Relaxed structures from a DFT study of Co(CO)3(NO) adsorbed on a free monolayer of MoS2

They can include metastable forms and reference structures, such as a clean host or a free molecule. Learned potentials proposed many of the starting structures, and made any amorphous part.

A slab (C3CoMo16NO4S32), relaxed in r2SCAN+rVV10 with the first atom held:
57
Lattice="12.6927 0 0 -6.3464 10.9922 0 0 0 24" pbc="T T F"
S 1.587 0.916 5
S 4.759 0.916 4.999
S 7.934 0.917 4.998
S 11.107 0.918 4.999
S 0 3.665 5
S 3.174 3.665 5
S 6.347 3.666 5
S 9.52 3.664 5.002
S -1.588 6.411 5
S 1.588 6.412 4.999
S 4.761 6.413 5.001
S 7.934 6.412 5.002
S -3.172 9.161 5.002
S -0.001 9.16 4.998
S 3.175 9.16 4.997
S 6.349 9.16 5
Mo 0.001 1.833 6.555
Mo 3.173 1.833 6.554
Mo 6.345 1.833 6.553
Mo 9.52 1.832 6.557
Mo -1.587 4.58 6.557
Mo 1.587 4.58 6.555
Mo 4.76 4.581 6.556
Mo 7.934 4.58 6.557
Mo -3.172 7.329 6.557
Mo 0.001 7.327 6.553
Mo 3.174 7.329 6.555
Mo 6.347 7.329 6.557
Mo -4.758 10.077 6.557
Mo -1.586 10.077 6.556
Mo 1.587 10.076 6.552
Mo 4.762 10.077 6.552
S 1.588 0.917 8.111
S 4.76 0.919 8.109
S 7.929 0.915 8.108
S 11.108 0.915 8.11
S 0.001 3.664 8.111
S 3.173 3.664 8.111
S 6.346 3.663 8.111
S 9.52 3.663 8.113
S -1.585 6.413 8.111
S 1.586 6.413 8.11
S 4.759 6.413 8.112
S 7.933 6.413 8.113
S -3.171 9.162 8.113
S 0.004 9.158 8.107
S 3.175 9.164 8.106
S 6.346 9.162 8.111
O 2.932 7.551 11.087
O 9.497 1.417 11.185
O -1.021 10.433 11.197
N 2.443 8.54 11.414
C 8.946 0.457 11.463
C 0.073 10.254 11.469
Co 1.769 9.941 11.93
C 1.69 10.106 13.701
O 1.648 10.191 14.838

A slab (C3CoMo16NO4S32), relaxed in r2SCAN+rVV10 with the first atom held:
57
Lattice="12.6927 0 0 -6.3464 10.9922 0 0 0 24" pbc="T T F"
S 1.587 0.916 5
S 4.761 0.917 4.999
S 7.936 0.917 5
S 11.107 0.917 5
S 0.002 3.666 4.998
S 3.176 3.664 5
S 6.348 3.667 5
S 9.52 3.666 5
S -1.587 6.415 4.999
S 1.589 6.414 4.999
S 4.761 6.414 5.001
S 7.934 6.414 5.002
S -3.172 9.162 5.001
S 0.001 9.163 5
S 3.175 9.161 5.001
S 6.348 9.161 5.001
Mo 0.001 1.834 6.554
Mo 3.175 1.832 6.555
Mo 6.348 1.834 6.554
Mo 9.521 1.834 6.556
Mo -1.586 4.583 6.553
Mo 1.589 4.582 6.554
Mo 4.762 4.582 6.556
Mo 7.935 4.582 6.556
Mo -3.172 7.33 6.556
Mo 0.001 7.33 6.553
Mo 3.175 7.329 6.556
Mo 6.347 7.329 6.557
Mo -4.759 10.077 6.556
Mo -1.585 10.078 6.555
Mo 1.588 10.078 6.556
Mo 4.761 10.077 6.556
S 1.585 0.918 8.11
S 4.764 0.918 8.109
S 7.934 0.918 8.111
S 11.108 0.917 8.111
S 0.003 3.669 8.106
S 3.176 3.663 8.109
S 6.348 3.665 8.111
S 9.522 3.666 8.111
S -1.585 6.414 8.111
S 1.586 6.415 8.109
S 4.761 6.413 8.113
S 7.934 6.414 8.112
S -3.171 9.163 8.112
S 0.001 9.161 8.11
S 3.174 9.162 8.112
S 6.347 9.162 8.112
O -1.209 2.735 11.113
O 3.282 0.86 11.199
O 2.869 5.436 11.158
N -0.111 2.85 11.438
C 2.57 1.708 11.477
C 2.315 4.483 11.453
Co 1.44 3.007 11.943
C 1.639 3.047 13.711
O 1.745 3.07 14.847

A slab (C3CoMo16NO4S32), relaxed in r2SCAN+rVV10 with the first atom held:
57
Lattice="12.6927 0 0 -6.3464 10.9922 0 0 0 24" pbc="T T F"
S 1.587 0.916 5
S 4.758 0.917 5.001
S 7.931 0.917 5.001
S 11.104 0.919 4.999
S -0.002 3.665 4.998
S 3.171 3.664 5
S 6.344 3.664 5.001
S 9.516 3.665 5
S -1.589 6.414 5
S 1.584 6.413 4.999
S 4.758 6.411 4.999
S 7.931 6.413 5
S -3.175 9.161 5
S -0.002 9.162 5.001
S 3.17 9.161 4.999
S 6.343 9.161 4.998
Mo -0.001 1.833 6.555
Mo 3.172 1.833 6.556
Mo 6.345 1.833 6.557
Mo 9.517 1.833 6.555
Mo -1.589 4.581 6.553
Mo 1.584 4.581 6.555
Mo 4.757 4.58 6.556
Mo 7.931 4.581 6.556
Mo -3.176 7.329 6.556
Mo -0.002 7.329 6.555
Mo 3.171 7.328 6.553
Mo 6.344 7.328 6.554
Mo -4.762 10.076 6.555
Mo -1.588 10.077 6.556
Mo 1.585 10.077 6.556
Mo 4.756 10.078 6.553
S 1.586 0.914 8.11
S 4.758 0.917 8.112
S 7.932 0.917 8.112
S 11.106 0.919 8.109
S -0.004 3.667 8.108
S 3.17 3.665 8.112
S 6.344 3.665 8.112
S 9.518 3.665 8.111
S -1.589 6.412 8.111
S 1.585 6.413 8.11
S 4.757 6.413 8.111
S 7.93 6.414 8.111
S -3.175 9.161 8.111
S -0.002 9.161 8.112
S 3.171 9.158 8.108
S 6.34 9.161 8.106
O 7.726 8.597 11.122
O 0.732 2.433 11.194
O 3.34 10.758 11.157
N 7.076 9.49 11.444
C 0.362 1.391 11.474
C 4.443 10.761 11.452
Co 6.158 10.752 11.944
C 6.02 10.914 13.711
O 12.29 0.009 14.846

A slab (C3CoMo16NO4S32), relaxed in r2SCAN+rVV10 with the first atom held:
57
Lattice="12.6927 0 0 -6.3464 10.9922 0 0 0 24" pbc="T T F"
S 1.587 0.916 5
S 4.762 0.914 5.004
S 7.933 0.914 5.006
S 11.106 0.915 5.003
S 0 3.662 5.005
S 3.175 3.662 5.005
S 6.347 3.66 5.008
S 9.519 3.661 5.007
S -1.587 6.408 5.004
S 1.588 6.408 5.004
S 4.761 6.408 5.006
S 7.933 6.407 5.006
S -3.173 9.155 5
S 0.001 9.156 5.001
S 3.174 9.156 5.002
S 6.346 9.155 5.001
Mo 0.001 1.829 6.558
Mo 3.173 1.829 6.558
Mo 6.347 1.828 6.563
Mo 9.52 1.829 6.561
Mo -1.586 4.577 6.561
Mo 1.587 4.577 6.56
Mo 4.761 4.577 6.562
Mo 7.933 4.577 6.564
Mo -3.173 7.325 6.56
Mo 0.001 7.323 6.557
Mo 3.174 7.325 6.56
Mo 6.347 7.325 6.561
Mo -4.76 10.074 6.554
Mo -1.587 10.072 6.555
Mo 1.588 10.072 6.557
Mo 4.761 10.074 6.556
S 1.587 0.912 8.112
S 4.757 0.909 8.114
S 7.935 0.909 8.117
S 11.108 0.912 8.114
S 0.001 3.661 8.115
S 3.173 3.659 8.116
S 6.347 3.66 8.119
S 9.521 3.66 8.118
S -1.585 6.41 8.116
S 1.587 6.408 8.115
S 4.76 6.41 8.117
S 7.934 6.411 8.118
S -3.175 9.161 8.109
S -0.001 9.155 8.11
S 3.176 9.159 8.112
S 6.348 9.159 8.113
O 6.266 1.5 11.127
O 2.129 8.139 11.199
O -2.408 8.164 11.279
N 6.247 0.397 11.456
C -1.513 8.819 11.545
C 1.25 8.8 11.504
Co -0.117 9.839 11.988
C -0.098 9.674 13.76
O -0.087 9.586 14.897
